Relaxed structures from a DFT study of atomic Cl adsorbed on bare β-Si3N4(10-10)

They can include metastable forms and reference structures, such as a clean host or a free molecule. Learned potentials proposed many of the starting structures, and made any amorphous part.

A slab (ClH12N48Si36, net moment 1 μB), relaxed in r2SCAN+rVV10 with the first 48 atoms held:
97
Lattice="11.5584 0 0 -1.5723 11.451 0 0 0 23" pbc="T T F"
H 10.957 0.417 5
H 8.768 2.325 5
H 6.58 4.234 5
H 4.391 6.143 5
H 2.203 8.051 5
H 0.014 9.96 5
H 4.838 0.961 6.159
H 2.649 2.869 6.159
H 0.461 4.778 6.159
H 9.831 6.686 6.159
H 7.642 8.595 6.159
H 5.454 10.504 6.159
Si 10.872 0.317 6.477
Si 8.683 2.225 6.477
Si 6.495 4.134 6.477
Si 4.306 6.042 6.477
Si 2.118 7.951 6.477
Si -0.071 9.859 6.477
N 5.232 0.477 6.955
N 9.247 0.663 6.975
N 3.044 2.386 6.955
N 7.058 2.571 6.975
N 0.855 4.294 6.955
N 4.87 4.48 6.975
N 10.225 6.203 6.955
N 2.681 6.388 6.975
N 8.037 8.111 6.955
N 0.493 8.297 6.975
N 5.848 10.02 6.955
N 9.863 10.205 6.975
N 0.355 1.511 7.179
N 9.725 3.42 7.179
N 7.536 5.328 7.179
N 5.348 7.237 7.179
N 3.159 9.145 7.179
N 0.971 11.054 7.179
Si 1.998 1.187 7.629
Si -0.191 3.095 7.629
Si 9.18 5.003 7.629
Si 6.991 6.912 7.629
Si 4.803 8.82 7.629
Si 2.614 10.729 7.629
Si 6.138 1.516 7.997
Si 3.95 3.425 7.997
Si 1.761 5.333 7.997
Si -0.427 7.242 7.997
Si 8.943 9.15 7.997
Si 6.754 11.059 7.997
N 7.281 0.614 8.916
N 5.079 2.531 8.917
N 2.894 4.43 8.932
N 0.679 6.319 8.928
N 10.063 8.227 8.927
N 7.883 10.155 8.932
N 2.75 10.857 9.344
N 2.089 1.237 9.387
N -0.058 3.191 9.364
N 7.093 7.034 9.364
N 4.863 8.893 9.388
N 9.123 4.917 9.467
Si 3.372 0.464 10.348
Si 1.193 2.418 10.337
Si 6.155 8.17 10.338
Si 3.923 10.063 10.349
Si 10.607 4.31 10.384
Si 8.318 6.304 10.385
Si 7.33 0.713 10.656
Si 5.181 2.585 10.657
Si 2.943 4.48 10.688
Si 0.758 6.441 10.693
Si 10.18 8.307 10.691
Si 7.938 10.203 10.688
Si 8.033 3.673 10.824
N 6.927 2.418 10.919
N 2.481 6.152 11.047
N 9.658 9.972 11.048
N 9.026 0.415 11.077
N 4.658 4.224 11.078
N 0.308 8.082 11.07
Si 3.535 7.403 11.161
Si -0.792 11.174 11.164
N 0.166 1.273 11.315
Si 10.104 1.623 11.274
N 9.572 3.181 11.328
N 7.337 5.13 11.331
Si 5.72 5.445 11.277
N 5.154 7.003 11.316
N 2.951 8.934 11.331
N 0.806 10.804 11.331
N 4.265 1.42 11.367
N 2.047 3.317 11.392
N -0.163 5.291 11.388
N 9.18 7.224 11.386
N 6.922 9.143 11.393
N 4.745 11.081 11.367
Si 1.314 9.222 11.817
Cl 1.21 9.094 13.848

A slab (H12N48Si36), relaxed in r2SCAN+rVV10 with the first 48 atoms held:
96
Lattice="11.5584 0 0 -1.5723 11.451 0 0 0 23" pbc="T T F"
H 10.957 0.417 5
H 8.768 2.325 5
H 6.58 4.234 5
H 4.391 6.143 5
H 2.203 8.051 5
H 0.014 9.96 5
H 4.838 0.961 6.159
H 2.649 2.869 6.159
H 0.461 4.778 6.159
H 9.831 6.686 6.159
H 7.642 8.595 6.159
H 5.454 10.504 6.159
Si 10.872 0.317 6.477
Si 8.683 2.225 6.477
Si 6.495 4.134 6.477
Si 4.306 6.042 6.477
Si 2.118 7.951 6.477
Si -0.071 9.859 6.477
N 5.232 0.477 6.955
N 9.247 0.663 6.975
N 3.044 2.386 6.955
N 7.058 2.571 6.975
N 0.855 4.294 6.955
N 4.87 4.48 6.975
N 10.225 6.203 6.955
N 2.681 6.388 6.975
N 8.037 8.111 6.955
N 0.493 8.297 6.975
N 5.848 10.02 6.955
N 9.863 10.205 6.975
N 0.355 1.511 7.179
N 9.725 3.42 7.179
N 7.536 5.328 7.179
N 5.348 7.237 7.179
N 3.159 9.145 7.179
N 0.971 11.054 7.179
Si 1.998 1.187 7.629
Si -0.191 3.095 7.629
Si 9.18 5.003 7.629
Si 6.991 6.912 7.629
Si 4.803 8.82 7.629
Si 2.614 10.729 7.629
Si 6.138 1.516 7.997
Si 3.95 3.425 7.997
Si 1.761 5.333 7.997
Si -0.427 7.242 7.997
Si 8.943 9.15 7.997
Si 6.754 11.059 7.997
N 7.274 0.605 8.902
N 5.066 2.518 8.904
N 2.898 4.422 8.902
N 0.689 6.335 8.904
N 10.079 8.239 8.902
N 7.871 10.152 8.904
N -0.037 3.245 9.36
N 7.145 7.062 9.36
N 2.768 10.879 9.36
N 1.972 1.136 9.471
N 9.153 4.952 9.472
N 4.777 8.769 9.471
Si 3.468 0.562 10.398
Si 1.2 2.539 10.399
Si 10.65 4.378 10.399
Si 8.381 6.356 10.399
Si 6.273 8.196 10.398
Si 4.004 10.173 10.399
Si 7.386 0.758 10.648
Si 3.01 4.575 10.648
Si 10.191 8.392 10.648
Si 5.218 2.647 10.651
Si 0.841 6.464 10.651
Si 8.023 10.281 10.651
Si 8.085 3.733 10.825
Si 3.708 7.55 10.827
Si -0.669 11.366 10.827
N 6.978 2.477 10.864
N 2.601 6.293 10.864
N 9.782 10.11 10.864
N 9.103 0.493 11.009
N 4.726 4.31 11.009
N 0.349 8.127 11.009
Si 10.162 1.696 11.308
Si 5.785 5.513 11.308
Si 1.408 9.33 11.308
N 0.221 1.37 11.362
N 4.273 1.553 11.378
N 9.62 3.253 11.359
N 2.072 3.474 11.375
N 7.402 5.187 11.361
N -0.104 5.37 11.379
N 5.243 7.07 11.359
N 9.254 7.291 11.375
N 3.026 9.005 11.361
N 7.077 9.187 11.378
N 0.866 10.887 11.359
N 4.877 11.108 11.375
